Relaxed structures from a DFT study of a free-standing (101) film of 6 cation layers cut from tetragonal (P42/nmc) HfO2; indexed on a 3.6 × 3.6 × 5.2 Å cell, 1×2 cell, bare, doped with 2 La for Hf and 1 O vacancy per 89 Å² cell

They can include metastable forms, forms that only their symmetry keeps from distorting, and reference structures, such as a clean host or a free molecule. Many lattices were held, and may come from another functional. Learned potentials proposed many of the starting structures, and made any amorphous part.

A film (46 Hf, 2 La and 95 O atoms), relaxed in r2SCAN+rVV10:
143
Lattice="7.1306 0 0 7.1306 12.539 0 0 0 31.2" pbc="T T F"
O 10.334 6.395 7.006
O 7.621 12.378 7.092
O 3.558 0.333 7.273
O 5.072 3.707 7.418
O 8.732 4.002 7.373
O 7.124 6.652 7.379
O 9.204 9.817 7.491
O 12.628 9.845 7.662
Hf 6.898 4.537 7.991
Hf 9.101 7.592 7.961
Hf 1.627 1.205 8.107
O 6.995 2.222 8.146
Hf 3.328 4.702 8.133
Hf 10.87 10.994 8.15
Hf 5.038 1.629 8.205
Hf 7.427 10.754 8.156
Hf 5.682 7.803 8.392
O 3.241 2.439 8.736
O 5.227 5.846 8.898
O 10.79 8.171 8.999
O 7.462 8.642 9.005
O 12.483 12.237 8.97
O 9.075 11.95 9.101
O 8.996 5.982 9.215
O 6.938 4.274 9.978
O 10.959 10.505 10.12
O 5.229 2.004 10.249
O 7.109 10.845 10.228
O 1.484 1.664 10.305
O 3.586 4.465 10.295
O 5.641 7.831 10.533
Hf 5.454 5.574 10.927
Hf 3.311 2.505 10.955
Hf 12.368 11.862 11.032
O 9.014 7.875 11.057
Hf 10.907 8.692 11.069
Hf 6.957 2.599 11.214
Hf 9.125 5.762 11.22
Hf 7.311 8.983 11.162
Hf 8.692 12.105 11.165
O 3.486 0.339 11.303
O 6.883 0.442 11.645
O 8.801 3.742 11.863
O 7.175 6.125 11.909
O 3.849 6.52 11.857
O 12.576 10.014 11.977
O 8.847 10.25 12
O 5.449 3.871 12.099
O 3.492 2.358 13.032
O 1.701 0.023 13.238
O 7.226 8.516 13.189
O 10.692 8.736 13.171
O 7.123 2.411 13.265
O 12.324 12.251 13.334
O 9.122 5.788 13.53
Hf 8.987 3.569 13.938
O 5.396 5.809 13.913
Hf 6.981 0.481 14.039
Hf 7.274 6.658 14.023
Hf 3.468 0.563 14.131
Hf 5.436 3.682 14.134
Hf 10.828 6.906 14.109
Hf 8.853 9.822 14.052
Hf 12.343 10.011 14.075
O 7.109 10.859 14.367
O 10.535 10.926 14.457
O 7.289 4.412 14.816
O 3.561 4.171 14.902
O 9.003 7.972 14.938
O 5.285 1.737 14.953
O 1.85 1.824 15.015
O 5.236 8.179 14.972
O 7.136 0.342 16.083
O 7.104 6.647 16.111
O 3.513 0.337 16.169
O 10.813 6.532 16.157
O 12.406 10.446 16.203
O 8.872 10.267 16.259
O 5.43 3.767 16.601
O 8.899 3.725 16.805
Hf 1.79 1.564 17.028
Hf 5.367 1.576 17.02
Hf 3.569 4.685 17.002
Hf 7.174 4.819 17.025
Hf 5.31 7.835 17.04
Hf 8.835 7.927 17.014
Hf 7.093 11.017 17.06
Hf 10.621 11.011 17.059
O 7.065 8.89 17.259
O 10.655 8.821 17.461
O 3.589 2.262 17.823
O 8.91 6.034 17.787
O 7.135 2.167 17.89
O 5.46 5.999 17.949
O 12.484 12.239 17.891
O 8.869 12.231 17.984
O 3.519 4.507 19.091
O 7.216 4.535 19.101
O 7.106 10.825 19.129
O 10.666 10.858 19.129
O 8.776 8.209 19.203
O 5.407 8.419 19.185
O 5.339 1.667 19.605
O 1.802 1.625 19.775
Hf 8.975 5.797 19.864
Hf 12.467 12.013 19.894
Hf 3.587 2.677 19.996
Hf 7.127 2.689 19.999
Hf 5.363 5.765 20.006
O 10.781 6.822 19.977
Hf 10.624 8.907 19.984
Hf 8.903 11.99 20.113
Hf 7.085 8.992 20.174
O 7.113 6.729 20.521
O 5.361 3.889 20.767
O 3.709 0.152 20.937
O 6.968 0.159 20.92
O 8.918 3.971 20.882
O 8.863 10.064 20.876
O 12.481 10.271 21.016
O 9.173 6.364 21.839
O 10.745 8.644 22.025
O 3.494 2.506 22.094
O 7.232 2.487 22.099
O 5.305 6.135 22.278
O 6.947 8.687 22.25
O 8.893 12.164 22.316
Hf 7.417 6.711 22.719
Hf 7.199 0.569 22.945
Hf 8.955 3.557 22.892
Hf 3.46 0.581 22.953
Hf 12.369 9.797 23.042
La 5.348 3.733 23.124
Hf 10.681 6.902 23.23
La 8.86 9.934 23.259
O 7.457 4.82 23.527
O 5.334 1.188 23.581
O 6.752 11.141 23.575
O 10.97 11.166 23.578
O 3.28 4.809 23.698
O 1.791 1.64 23.858
O 8.816 7.595 23.97
O 4.801 8.192 24.194

A film (46 Hf, 2 La and 95 O atoms), relaxed in r2SCAN+rVV10:
143
Lattice="7.1306 0 0 7.1306 12.539 0 0 0 31.2" pbc="T T F"
O 10.336 6.356 7.01
O 7.623 12.312 7.072
O 3.533 0.298 7.283
O 5.043 3.664 7.422
O 8.721 3.986 7.37
O 7.134 6.62 7.384
O 9.215 9.765 7.487
O 12.622 9.799 7.665
Hf 6.879 4.484 7.985
Hf 9.106 7.551 7.967
Hf 1.601 1.14 8.101
O 6.975 2.176 8.079
Hf 3.314 4.667 8.138
Hf 10.862 10.952 8.139
Hf 5.019 1.598 8.213
Hf 7.425 10.706 8.16
Hf 5.695 7.758 8.393
O 3.2 2.4 8.739
O 5.24 5.801 8.895
O 10.805 8.105 9.012
O 7.475 8.619 9.007
O 12.476 12.202 8.963
O 9.047 11.885 9.106
O 8.997 5.939 9.226
O 6.909 4.201 9.969
O 10.966 10.439 10.1
O 5.217 1.989 10.246
O 7.078 10.823 10.241
O 1.408 1.603 10.292
O 3.613 4.432 10.317
O 5.68 7.769 10.527
Hf 3.264 2.446 10.922
Hf 5.484 5.523 10.929
Hf 12.322 11.796 11.018
O 9.032 7.838 11.059
Hf 10.937 8.633 11.069
O 3.445 0.292 11.193
Hf 9.17 5.729 11.228
Hf 7.325 8.952 11.159
Hf 8.649 12.082 11.179
Hf 6.934 2.575 11.257
O 6.809 0.409 11.702
O 8.79 3.706 11.819
O 7.213 6.037 11.929
O 3.904 6.516 11.874
O 12.558 9.932 11.979
O 8.837 10.232 12.004
O 5.463 3.836 12.157
O 3.38 2.239 12.979
O 7.28 8.42 13.161
O 10.648 8.753 13.19
O 1.671 0.027 13.251
O 7.193 2.394 13.33
O 12.16 12.148 13.312
O 9.218 5.72 13.496
Hf 9.065 3.511 13.905
Hf 6.868 0.391 13.966
O 5.455 5.797 13.982
Hf 7.375 6.589 14.033
Hf 8.769 9.733 14.049
Hf 10.86 6.896 14.113
Hf 12.237 10.031 14.08
Hf 3.393 0.563 14.217
Hf 5.58 3.693 14.208
O 7.033 10.81 14.185
O 10.404 10.893 14.647
O 5.248 1.686 14.829
O 3.638 4.05 14.912
O 7.441 4.458 14.859
O 9.005 7.887 14.95
O 5.23 8.196 14.973
O 1.928 1.852 15.143
O 7.004 0.231 15.993
O 3.666 6.42 16.125
O 7.128 6.705 16.148
O 12.386 10.522 16.199
O 3.609 0.344 16.286
O 8.627 10.112 16.268
O 5.617 3.694 16.478
Hf 5.473 1.484 16.904
Hf 10.47 10.896 16.938
O 8.987 3.75 16.988
Hf 3.766 4.579 16.997
Hf 5.22 7.745 16.989
Hf 7.275 4.853 17.082
Hf 8.719 7.964 17.081
Hf 1.971 1.637 17.175
O 10.622 8.809 17.185
Hf 6.961 11.044 17.184
O 6.881 8.847 17.595
O 3.833 2.388 17.824
O 5.427 5.874 17.808
O 8.817 12.139 17.806
O 7.169 2.044 17.901
O 8.838 6.117 17.971
O 12.633 12.347 18.09
O 10.707 10.844 19.043
O 7.051 4.402 19.147
O 3.603 4.621 19.102
O 5.095 8.05 19.222
O 8.889 8.57 19.152
O 7.104 10.84 19.267
O 1.98 1.644 19.43
Hf 5.345 5.823 19.896
Hf 8.944 11.963 19.858
O 5.383 1.644 19.962
Hf 7.286 2.524 19.984
Hf 8.893 5.688 20.016
O 7.202 6.79 19.999
Hf 6.91 8.848 19.954
Hf 3.674 2.773 20.059
Hf 12.453 12.006 20.124
Hf 10.578 8.991 20.205
O 10.572 6.743 20.563
O 8.952 3.798 20.775
O 12.358 10.014 20.844
O 3.401 0.124 20.948
O 0.265 0.305 20.893
O 5.176 4.072 20.979
O 9.057 10.338 21.072
O 5.563 6.469 21.838
O 7.206 8.686 22.005
O 7.034 2.564 22.105
O 3.652 2.474 22.152
O 8.828 6.081 22.291
O 10.495 8.678 22.294
O 12.515 12.159 22.271
Hf 10.946 6.715 22.757
Hf 3.653 0.545 22.949
Hf 7.052 0.609 22.94
Hf 5.363 3.553 22.941
Hf 8.817 9.813 23.063
La 8.893 3.735 23.158
Hf 7.097 6.914 23.222
La 12.441 9.925 23.253
O 1.782 1.185 23.585
O 3.869 4.83 23.581
O 10.36 11.139 23.615
O 7.422 11.189 23.571
O 6.806 4.835 23.713
O 5.376 1.604 23.868
O 5.242 7.608 23.995
O 8.352 8.191 24.19

A film (46 Hf, 2 La and 95 O atoms), relaxed in r2SCAN+rVV10:
143
Lattice="7.1306 0 0 7.1306 12.539 0 0 0 31.1" pbc="T T F"
O 10.283 6.349 6.976
O 0.429 0.007 7.117
O 3.622 0.323 7.255
O 7.071 6.619 7.322
O 5.194 3.689 7.432
O 8.74 3.807 7.413
O 9.134 9.884 7.454
O 12.595 9.857 7.591
Hf 9.064 7.589 7.933
Hf 6.964 4.607 8.028
Hf 1.654 1.321 8.14
Hf 3.365 4.658 8.102
Hf 7.358 10.85 8.121
Hf 10.835 10.989 8.098
Hf 5.101 1.577 8.21
Hf 5.626 7.817 8.341
O 7.026 2.217 8.558
O 3.356 2.426 8.727
O 5.189 5.857 8.895
O 10.737 8.218 8.913
O 7.4 8.624 8.921
O 12.561 12.179 8.925
O 8.915 5.924 9.111
O 9.072 12.023 9.058
O 6.977 4.374 10.026
O 10.935 10.561 10.079
O 3.521 4.467 10.212
O 7.161 10.802 10.191
O 5.223 1.835 10.307
O 1.647 1.688 10.369
O 5.546 7.887 10.483
Hf 5.383 5.611 10.934
O 8.958 7.855 10.913
Hf 3.417 2.56 11.015
Hf 10.797 8.754 11.036
Hf 12.418 11.904 11.009
Hf 7.013 2.562 11.052
Hf 9.015 5.741 11.15
Hf 7.262 8.952 11.092
Hf 8.784 12.051 11.124
O 3.525 0.299 11.459
O 6.998 0.394 11.558
O 7.108 6.233 11.844
O 3.726 6.495 11.78
O 8.825 3.775 11.896
O 12.567 10.058 11.931
O 8.956 10.164 11.904
O 5.338 3.814 11.95
O 3.52 2.374 13.067
O 7.072 2.397 13.119
O 7.213 8.593 13.131
O 10.739 8.678 13.12
O 12.422 12.281 13.302
O 8.852 12.372 13.271
O 9.003 5.838 13.514
O 5.344 5.789 13.723
Hf 3.524 0.513 14.021
Hf 7.054 0.519 14.017
Hf 5.359 3.638 13.993
Hf 8.917 3.608 13.964
Hf 7.152 6.736 13.986
Hf 10.758 6.852 14.038
Hf 8.893 9.892 14.001
Hf 12.432 9.94 14.015
O 7.115 10.84 14.428
O 10.65 10.873 14.395
O 7.166 4.363 14.749
O 3.547 4.264 14.801
O 1.757 1.772 14.888
O 5.309 1.768 14.932
O 9.002 8.042 14.882
O 5.351 8.079 14.87
O 7.147 6.6 16.05
O 3.505 0.328 16.061
O 7.121 0.34 16.058
O 10.793 6.576 16.099
O 8.915 10.322 16.19
O 12.417 10.29 16.214
O 8.899 3.737 16.587
O 5.364 3.772 16.621
Hf 1.773 1.542 16.916
Hf 3.537 4.717 16.939
Hf 8.881 7.874 16.942
Hf 5.357 1.597 17
Hf 7.141 4.777 16.96
Hf 5.333 7.889 16.978
Hf 7.115 10.992 16.971
Hf 10.654 11.018 17.004
O 7.135 8.861 17.205
O 10.646 8.813 17.438
O 8.929 5.991 17.727
O 3.528 2.232 17.762
O 7.166 2.233 17.791
O 12.462 12.215 17.799
O 5.471 6.043 17.885
O 8.882 12.257 17.922
O 3.517 4.493 19.019
O 7.214 4.541 19.039
O 5.416 8.465 19.108
O 7.123 10.833 19.053
O 10.659 10.864 19.076
O 8.786 8.156 19.164
O 5.351 1.682 19.444
O 1.785 1.623 19.751
Hf 8.982 5.811 19.806
Hf 12.468 12.005 19.813
Hf 3.584 2.659 19.927
Hf 7.13 2.694 19.939
Hf 5.375 5.745 19.934
O 10.806 6.814 19.918
Hf 10.625 8.901 19.909
Hf 8.899 11.996 20.035
Hf 7.099 8.991 20.103
O 7.105 6.727 20.463
O 5.36 3.868 20.7
O 3.731 0.197 20.849
O 6.946 0.182 20.847
O 8.915 3.982 20.82
O 8.865 10.061 20.799
O 12.494 10.288 20.951
O 9.175 6.377 21.777
O 3.496 2.519 22.03
O 7.23 2.498 22.038
O 10.756 8.649 21.953
O 5.309 6.126 22.219
O 6.95 8.692 22.18
O 8.897 12.174 22.223
Hf 7.416 6.717 22.658
Hf 8.956 3.564 22.827
Hf 3.463 0.591 22.875
Hf 7.2 0.574 22.872
Hf 12.375 9.805 22.971
La 5.349 3.74 23.065
Hf 10.688 6.908 23.162
La 8.866 9.939 23.182
O 5.335 1.191 23.512
O 7.461 4.828 23.469
O 6.761 11.148 23.505
O 10.972 11.175 23.498
O 3.279 4.816 23.637
O 1.794 1.638 23.786
O 8.821 7.608 23.903
O 4.809 8.199 24.124

A film (46 Hf, 2 La and 95 O atoms), relaxed in r2SCAN+rVV10:
143
Lattice="7.1306 0 0 7.1306 12.539 0 0 0 31" pbc="T T F"
O 10.151 6.17 6.982
O 7.625 12.497 7.099
O 7.066 6.576 7.158
O 3.628 0.212 7.361
O 8.668 3.576 7.442
O 9.035 9.875 7.39
O 12.703 9.88 7.414
O 5.249 3.528 7.468
Hf 3.326 4.516 8
Hf 6.986 4.659 7.971
Hf 9.041 7.543 8.016
Hf 10.844 10.688 8.055
Hf 7.332 10.804 8.118
Hf 1.709 1.143 8.176
Hf 5.628 7.79 8.151
Hf 5.091 1.435 8.267
O 10.832 8.408 8.289
O 7.043 1.857 8.837
O 3.368 2.364 8.796
O 5.213 5.856 8.789
O 7.349 8.563 8.821
O 12.648 12.028 8.922
O 8.705 5.719 9.01
O 9.07 11.876 9.141
O 6.748 4.188 9.944
O 11.047 10.379 10.023
O 3.519 4.542 10.093
O 5.41 7.938 10.3
O 7.169 10.635 10.262
O 5.115 1.548 10.431
O 9.158 7.873 10.369
O 1.758 1.488 10.532
Hf 5.393 5.591 10.836
Hf 7.029 2.409 10.896
Hf 12.473 11.732 10.949
Hf 3.442 2.667 10.951
Hf 9.065 5.765 11.044
Hf 7.278 8.681 11.018
Hf 10.841 8.726 11.208
Hf 8.774 11.891 11.177
O 7.167 6.464 11.318
O 6.988 0.26 11.68
O 8.784 3.809 11.698
O 3.735 6.541 11.714
O 10.701 12.322 11.773
O 5.142 3.758 11.888
O 9.063 9.967 11.902
O 12.595 9.893 12.033
O 3.206 2.142 12.921
O 7.061 2.457 13.01
O 7.455 8.405 13.042
O 8.926 5.895 13.272
O 10.736 8.585 13.253
O 5.514 5.838 13.428
O 8.759 12.086 13.432
O 12.525 12.017 13.578
Hf 8.92 3.555 13.777
Hf 3.548 0.359 13.859
Hf 7.084 0.607 13.948
Hf 5.465 3.725 13.947
Hf 10.779 6.612 14.014
Hf 8.905 9.726 14.006
Hf 12.4 9.888 14.101
Hf 7.22 6.7 14.161
O 3.552 4.408 14.297
O 10.619 10.767 14.626
O 5.218 1.771 14.669
O 7.264 4.449 14.675
O 7.146 10.379 14.764
O 1.539 1.825 14.868
O 5.512 7.977 14.854
O 9.026 7.867 14.99
O 6.952 0.201 15.951
O 3.409 0.425 15.961
O 3.852 6.397 16.007
O 5.297 3.864 16.227
O 7.156 6.502 16.187
O 12.317 10.066 16.429
O 9.033 3.786 16.526
O 9.02 10.034 16.464
Hf 5.314 1.568 16.709
Hf 1.779 1.656 16.925
Hf 5.393 7.763 16.929
Hf 7.133 10.859 16.901
Hf 10.651 11.15 16.922
Hf 7.161 4.571 16.995
Hf 8.884 7.855 17.036
Hf 3.633 4.687 17.154
O 7.031 2.429 17.316
O 7.124 8.754 17.3
O 3.643 2.36 17.702
O 12.296 12.321 17.7
O 9.101 5.954 17.773
O 10.741 8.383 17.77
O 8.815 12.253 17.755
O 5.416 5.878 17.885
O 7.141 10.753 19.041
O 7.162 4.473 19.095
O 10.462 10.762 19.114
O 1.616 1.831 19.193
O 3.802 4.48 19.257
O 5.617 8.062 19.252
O 8.819 8.234 19.407
O 5.372 1.945 19.676
Hf 10.85 8.831 19.84
Hf 8.792 12.066 19.818
Hf 5.515 5.841 19.903
Hf 3.422 2.543 19.981
La 12.436 12.091 19.973
La 9.036 5.802 20.078
Hf 7.11 2.723 20.323
Hf 7.157 8.989 20.333
O 3.986 6.827 20.836
O 3.182 0.474 20.863
O 7.405 0.586 20.99
O 7.054 6.8 21.024
O 12.348 9.876 21.01
O 8.972 3.582 21.054
O 5.759 4.334 21.197
O 8.359 10.586 21.193
O 10.018 8.785 21.781
O 3.984 2.594 22.009
O 6.993 2.633 22.394
O 12.495 12.208 22.354
O 9.149 5.827 22.529
O 6.992 8.828 22.493
Hf 3.713 0.784 22.976
Hf 10.696 7.24 22.96
Hf 12.58 10.21 23.007
Hf 7.009 0.701 23.078
Hf 8.982 3.668 23.102
Hf 5.374 3.89 23.137
Hf 7.352 6.702 23.077
Hf 8.866 9.92 23.075
O 5.314 6.127 23.23
O 10.38 11.253 23.386
O 1.846 1.489 23.564
O 7.256 11.175 23.728
O 7.318 4.681 23.844
O 8.87 7.95 23.943
O 11.667 8.739 23.904
O 5.359 1.561 24.002
O 3.543 4.095 24.018

A film (46 Hf, 2 La and 95 O atoms), relaxed in r2SCAN+rVV10:
143
Lattice="7.1306 0 0 7.1306 12.539 0 0 0 31.2" pbc="T T F"
O 0.397 0.046 7.018
O 10.204 6.042 7.087
O 7.155 6.538 7.289
O 3.609 0.304 7.389
O 5.648 9.901 7.441
O 9.119 10.172 7.394
O 8.652 3.483 7.495
O 5.234 3.501 7.652
Hf 1.633 1.246 7.969
Hf 10.951 10.732 8.016
Hf 6.987 4.647 8.134
Hf 9.092 7.409 8.123
Hf 7.397 10.894 8.145
Hf 3.308 4.431 8.161
Hf 5.68 7.824 8.227
O 10.857 8.414 8.167
Hf 5.052 1.462 8.397
O 7.475 8.627 8.773
O 12.628 12.042 8.918
O 7.076 1.824 9.002
O 3.272 2.315 8.993
O 5.323 5.885 8.95
O 8.779 5.614 9.116
O 8.884 12.162 9.212
O 10.936 10.454 10.003
O 6.855 4.167 10.093
O 3.599 4.519 10.246
O 9.249 7.857 10.341
O 5.481 8.155 10.284
O 7.145 10.661 10.301
O 5.089 1.505 10.532
Hf 12.416 11.766 10.947
O 1.725 1.525 11.041
Hf 5.477 5.536 11.014
Hf 7.408 8.704 10.984
Hf 6.971 2.369 11.071
Hf 3.42 2.646 11.145
Hf 9.152 5.765 11.185
Hf 8.734 11.957 11.223
O 7.235 6.526 11.293
Hf 10.894 8.799 11.251
O 3.831 6.623 11.726
O 6.886 0.197 11.843
O 9.055 9.957 11.883
O 10.691 12.318 11.911
O 5.278 3.694 11.973
O 8.921 3.88 11.953
O 12.452 10.041 12.121
O 7.338 8.498 13.045
O 3.486 2.198 13.154
O 7.121 2.419 13.177
O 8.982 6.105 13.301
O 10.706 8.626 13.295
O 5.578 5.86 13.38
O 8.728 12.003 13.514
O 12.472 12.027 13.912
Hf 3.457 0.345 14.004
Hf 8.989 3.526 14.019
Hf 8.862 9.777 13.973
Hf 7.057 0.569 14.107
Hf 5.487 3.673 14.066
Hf 10.878 6.666 14.058
Hf 7.246 6.763 14.177
Hf 12.366 9.911 14.177
O 3.611 4.517 14.286
O 7.293 4.502 14.688
O 10.552 10.709 14.791
O 1.712 1.693 14.894
O 5.404 1.794 14.927
O 5.452 7.957 14.906
O 7.134 10.348 14.899
O 8.949 7.98 15.037
O 7.195 0.201 16.132
O 3.501 0.415 16.106
O 3.748 6.452 16.081
O 7.139 6.534 16.2
O 5.312 3.958 16.288
O 9.107 3.801 16.378
O 12.314 9.985 16.57
O 9.013 10.015 16.733
Hf 5.356 1.578 16.937
Hf 1.788 1.6 16.996
Hf 5.392 7.766 17.01
Hf 8.893 7.844 17.038
Hf 7.105 10.822 17.028
Hf 10.654 11.128 17.038
Hf 7.237 4.628 17.052
Hf 3.65 4.712 17.21
O 7.109 2.512 17.303
O 7.137 8.691 17.472
O 3.634 2.411 17.761
O 9.004 5.899 17.827
O 12.433 12.249 17.764
O 5.417 5.886 17.946
O 10.717 8.291 17.906
O 8.965 12.287 17.918
O 7.163 4.475 19.16
O 10.51 10.738 19.209
O 7.206 10.754 19.152
O 1.628 1.885 19.264
O 3.799 4.505 19.326
O 5.613 8.001 19.35
O 5.444 1.954 19.555
O 8.875 8.212 19.715
Hf 10.877 8.811 19.925
Hf 8.843 12.028 19.934
Hf 3.459 2.548 20.028
Hf 5.489 5.844 19.977
La 12.492 12.104 20.077
La 9.013 5.798 20.174
Hf 7.136 2.73 20.4
Hf 7.137 8.984 20.446
O 3.231 0.454 20.928
O 12.391 9.905 20.946
O 3.949 6.825 20.963
O 7.422 0.567 21.066
O 7.014 6.802 21.135
O 9.041 3.564 21.151
O 5.802 4.325 21.252
O 8.451 10.515 21.295
O 4.178 2.488 21.982
O 10.41 8.977 22.085
O 7.047 2.635 22.471
O 12.553 12.084 22.517
O 9.092 5.836 22.63
O 6.905 8.89 22.588
Hf 12.044 10.038 22.961
Hf 3.781 0.79 23.062
Hf 10.693 7.184 23.109
Hf 7.056 0.656 23.178
Hf 8.915 3.674 23.192
Hf 5.395 3.846 23.193
Hf 7.291 6.724 23.172
Hf 8.72 9.966 23.218
O 5.28 6.059 23.299
O 10.396 11.22 23.507
O 1.924 1.521 23.592
O 3.541 4.027 24.009
O 7.283 4.687 23.959
O 8.83 7.97 23.977
O 7.584 11.402 23.957
O 5.394 1.571 24.079
O 11.75 8.535 24.182

A film (46 Hf, 2 La and 95 O atoms), relaxed in r2SCAN+rVV10:
143
Lattice="7.1306 0 0 7.1306 12.539 0 0 0 30.9" pbc="T T F"
O 0.416 0.076 6.986
O 10.317 6.311 6.979
O 3.699 0.251 7.15
O 7.067 6.512 7.179
O 8.773 3.616 7.339
O 9.112 9.913 7.323
O 5.279 3.603 7.356
O 12.615 9.87 7.361
Hf 7.04 4.594 7.942
Hf 10.847 10.882 7.926
Hf 1.675 1.328 8.021
Hf 3.433 4.583 7.984
Hf 9.073 7.56 8.023
Hf 7.332 10.865 7.966
Hf 5.156 1.479 8.101
Hf 5.606 7.754 8.118
O 10.818 8.361 8.642
O 7.06 2.104 8.658
O 3.439 2.34 8.653
O 7.333 8.607 8.658
O 5.199 5.821 8.808
O 12.672 12.096 8.797
O 8.846 5.73 8.943
O 9.054 12.018 8.925
O 6.952 4.317 9.947
O 10.937 10.595 9.935
O 3.544 4.414 10.086
O 7.21 10.697 10.056
O 1.743 1.601 10.333
O 5.226 1.62 10.276
O 5.527 7.907 10.272
O 9.024 7.856 10.348
Hf 3.481 2.533 10.902
Hf 7.057 2.474 10.888
Hf 5.417 5.573 10.867
Hf 7.287 8.824 10.887
Hf 10.826 8.764 10.859
Hf 12.476 11.873 10.858
Hf 9.034 5.661 10.987
Hf 8.854 11.946 10.963
O 3.563 0.13 11.537
O 7.082 0.274 11.482
O 7.186 6.405 11.522
O 10.821 6.528 11.516
O 9.04 10.042 11.73
O 5.331 3.717 11.792
O 8.823 3.745 11.753
O 12.573 10.007 11.779
O 3.489 2.302 12.939
O 7.293 8.594 12.931
O 10.759 8.627 12.946
O 7.081 2.319 12.986
O 9.022 5.857 13.237
O 5.414 5.812 13.273
O 8.856 12.122 13.257
O 12.501 12.129 13.264
Hf 3.563 0.435 13.828
Hf 8.973 3.561 13.84
Hf 7.194 6.714 13.789
Hf 10.801 6.765 13.805
Hf 8.926 9.866 13.831
Hf 12.472 9.889 13.825
Hf 7.109 0.473 13.891
Hf 5.441 3.582 13.861
O 10.716 10.759 14.391
O 3.623 4.381 14.465
O 7.215 4.431 14.451
O 7.128 10.658 14.508
O 5.429 8.006 14.637
O 1.751 1.72 14.721
O 5.277 1.704 14.745
O 9.012 7.966 14.676
O 7.139 6.548 15.832
O 3.434 0.281 15.898
O 7.096 0.301 15.913
O 10.835 6.559 15.855
O 8.999 10.092 16.146
O 5.459 3.808 16.195
O 8.988 3.797 16.213
O 12.384 10.033 16.252
Hf 3.649 4.688 16.694
Hf 5.415 7.826 16.729
Hf 8.919 7.828 16.681
Hf 1.893 1.534 16.786
Hf 5.487 1.583 16.821
Hf 7.223 4.718 16.817
Hf 7.137 10.888 16.815
Hf 10.689 11.014 16.807
O 7.196 8.738 17.121
O 3.661 2.432 17.406
O 7.27 2.399 17.473
O 8.888 5.973 17.53
O 10.682 8.486 17.543
O 5.492 5.937 17.599
O 8.78 12.177 17.64
O 12.404 12.226 17.566
O 3.706 4.662 18.784
O 7.115 10.683 18.908
O 10.458 10.729 18.9
O 7.062 4.488 19.012
O 5.546 8.02 19.011
O 2.021 1.62 19.15
O 5.484 1.927 19.16
O 8.819 8.218 19.443
Hf 5.408 5.838 19.635
Hf 3.723 2.828 19.714
Hf 10.82 8.803 19.657
Hf 8.8 11.918 19.709
Hf 7.4 2.525 19.792
La 8.959 5.832 19.865
La 12.346 12.109 19.901
Hf 7.056 8.959 20.204
O 11.013 6.879 20.643
O 7.335 0.493 20.684
O 9.093 3.583 20.73
O 12.312 9.868 20.69
O 4.985 4.274 20.846
O 6.901 6.723 20.849
O 10.216 12.392 21.031
O 8.315 10.414 21.06
O 4.159 2.08 21.558
O 6.96 2.689 21.823
O 10.328 8.973 21.832
O 8.996 5.798 22.328
O 12.516 11.988 22.346
O 6.799 8.82 22.353
Hf 11.969 9.96 22.732
Hf 3.663 0.618 22.845
Hf 6.999 0.678 22.811
Hf 8.778 3.627 22.757
Hf 5.268 3.706 22.774
Hf 10.61 7.136 22.813
Hf 7.174 6.672 22.889
O 5.179 5.993 22.982
Hf 8.66 9.931 22.984
O 1.789 1.523 23.229
O 7.142 4.578 23.55
O 10.369 11.088 23.458
O 3.434 3.847 23.554
O 7.595 11.46 23.629
O 5.425 1.641 23.708
O 8.743 7.911 23.701
O 11.678 8.427 23.921
